Relaxed surfaces of CaCu2Si2 (I4/mmm)

Miller indices refer to the conventional cell with roughly a = 4.0 Å, c = 10.0 Å. A slab's termination, or an adsorbate's site, needn't be the most stable one. Unless it was free, the lattice is the bulk crystal's, which may come from another functional.

A (103) slab (6 Ca, 12 Cu and 12 Si atoms), relaxed in r2SCAN+rVV10:
30
Lattice="4.021 0 0 -2.0105 7.7821 0 0 0 28.9948" pbc="T T F"
Cu 2.01 1.576 7.855
Si 0 7.056 8.032
Ca 2.01 4.813 8.176
Si 0 2.55 8.331
Cu 0 0.189 8.68
Cu 0 6.14 10.211
Si 0 3.814 10.318
Ca 2.01 1.567 10.714
Si 2.01 7.039 10.991
Cu 2.01 4.663 11.32
Cu 0 3.124 12.584
Si 0 0.767 12.846
Ca 0 6.215 13.258
Si 2.01 3.914 13.578
Cu 2.01 1.53 13.888
Cu 0 0.001 15.107
Si 2.01 5.399 15.417
Ca 0 3.099 15.737
Si 2.01 0.764 16.149
Cu 0 6.189 16.411
Cu 2.01 4.65 17.675
Si 2.01 2.275 18.004
Ca 2.01 7.746 18.281
Si 0 5.499 18.677
Cu 0 3.173 18.783
Cu 2.01 1.342 20.315
Si 0 6.763 20.663
Ca 2.01 4.5 20.819
Si 0 2.257 20.963
Cu 2.01 7.737 21.14

A (112) slab (6 Ca, 12 Cu and 12 Si atoms), relaxed in r2SCAN+rVV10:
30
Lattice="5.6803 0 0 0 5.6865 0 0 0 28.5104" pbc="T T F"
Si 3.216 0 7.434
Ca 4.238 2.843 8.029
Cu 1.473 1.256 8.317
Cu 1.473 4.431 8.317
Si 5.178 0 8.634
Si 1.818 2.843 9.958
Cu 0.008 1.405 10.526
Cu 0.008 4.282 10.526
Ca 2.898 0 10.646
Si 3.889 2.843 11.126
Si 0.376 0 12.416
Cu 4.243 1.432 13.031
Ca 1.416 2.843 13.013
Cu 4.243 4.255 13.031
Si 2.419 0 13.617
Si 4.66 2.843 14.893
Ca 5.663 0 15.497
Cu 2.835 1.411 15.479
Cu 2.835 4.275 15.479
Si 1.022 2.843 16.094
Si 3.19 0 17.384
Ca 4.181 2.843 17.864
Cu 1.391 1.439 17.984
Cu 1.391 4.248 17.984
Si 5.261 0 18.552
Si 1.901 2.843 19.877
Cu 5.606 1.588 20.193
Cu 5.606 4.099 20.193
Ca 2.841 0 20.481
Si 3.863 2.843 21.076

A (101) slab (8 Ca, 16 Cu and 16 Si atoms), relaxed in r2SCAN+rVV10:
40
Lattice="5.6803 0 0 -2.834 7.5214 0 0 0 29.9077" pbc="T T F"
Ca -2.724 7.499 7.684
Cu 2.941 1.071 8.744
Si 0.345 6.297 8.722
Si 4.716 2.557 8.836
Cu -1.396 4.813 8.771
Si 1.016 1.81 9.84
Si 2.326 5.527 9.786
Cu 2.86 3.243 10.228
Cu -1.455 6.979 10.283
Ca 4.268 0.533 11.277
Ca 0.014 4.299 11.264
Cu 2.821 5.37 12.128
Cu 1.413 1.625 12.195
Si 3.232 3.083 12.628
Si -1.042 6.837 12.641
Si -0.415 2.305 13.541
Si 1.015 6.067 13.526
Cu 1.414 3.763 14.029
Cu 5.661 0.01 14.053
Ca -1.424 4.844 14.95
Ca 2.835 1.071 14.958
Cu -0.004 2.152 15.878
Cu 1.43 5.905 15.855
Si 1.825 3.61 16.367
Si -2.438 7.37 16.382
Si 3.86 2.832 17.28
Si -0.381 6.6 17.267
Cu -0.002 4.29 17.713
Cu 4.27 0.545 17.78
Ca 1.397 1.616 18.644
Ca 2.823 5.382 18.631
Cu 0.032 6.457 19.625
Cu 4.231 2.672 19.68
Si 4.765 0.388 20.122
Si 0.394 4.105 20.068
Cu 2.807 1.102 21.136
Si 2.375 3.358 21.072
Cu -1.53 4.844 21.164
Si -1.768 7.139 21.186
Ca 1.301 5.937 22.224

A (102) slab (14 Ca, 28 Cu and 28 Si atoms), relaxed in r2SCAN+rVV10:
70
Lattice="8.042 0 0 0 12.7044 0 0 0 25.9149" pbc="T T F"
Ca -0.001 0.209 7.724
Cu 4.022 9.592 7.854
Cu 0.001 9.659 7.864
Si 2.043 10.698 8.155
Si 6 10.7 8.155
Si 4.022 7.332 8.434
Si 0.002 7.387 8.462
Cu 2.02 8.41 8.878
Cu 6.025 8.41 8.871
Ca 2.015 5.167 9.069
Ca 6.03 5.167 9.068
Cu 2.037 1.877 9.384
Cu 6.01 1.874 9.397
Si 0.002 2.899 9.667
Si 4.024 2.954 9.753
Si 2.044 12.318 9.832
Si 6.001 12.313 9.841
Cu 0 0.641 10.647
Cu 4.023 0.683 10.613
Ca 4.02 10.166 10.635
Ca 0.002 10.177 10.661
Cu 0.003 6.9 10.784
Cu 4.018 6.917 10.767
Si 0.003 4.633 11.315
Si 2.007 7.964 11.349
Si 6.035 7.962 11.345
Si 4.019 4.667 11.363
Ca 2.01 2.519 12.199
Ca 6.033 2.53 12.208
Cu 1.998 5.68 12.197
Cu 6.046 5.676 12.169
Cu 2.027 12.082 12.185
Cu 6.019 12.071 12.201
Si 2.011 9.811 12.892
Si 6.029 9.79 12.885
Si 8.041 0.337 13.023
Si 4.024 0.358 13.03
Cu 0.012 4.468 13.718
Cu 4.007 4.472 13.746
Ca 0.001 7.629 13.716
Ca 4.019 7.618 13.707
Cu 4.034 10.782 13.714
Cu 8.026 10.77 13.73
Si 0.004 2.184 14.566
Si 4.017 2.186 14.57
Si 2.007 5.515 14.6
Si 6.034 5.481 14.552
Cu 2.008 3.248 15.131
Cu 6.034 3.231 15.148
Cu 2.011 9.507 15.268
Cu 6.03 9.465 15.301
Ca 2.009 12.676 15.254
Ca 6.032 12.686 15.28
Si 4.052 10.539 16.074
Si 8.008 10.534 16.083
Si 2.009 7.249 16.248
Si 6.029 7.194 16.162
Cu 4.043 8.274 16.518
Cu 8.016 8.271 16.531
Ca 4.023 4.981 16.847
Ca 8.038 4.981 16.846
Cu 4.027 1.738 17.044
Cu 8.033 1.738 17.037
Si 2.008 2.761 17.453
Si 6.031 2.816 17.481
Si 4.052 12.153 17.76
Si 8.01 12.154 17.76
Cu 2.01 0.489 18.051
Cu 6.03 0.556 18.061
Ca 2.011 9.939 18.191
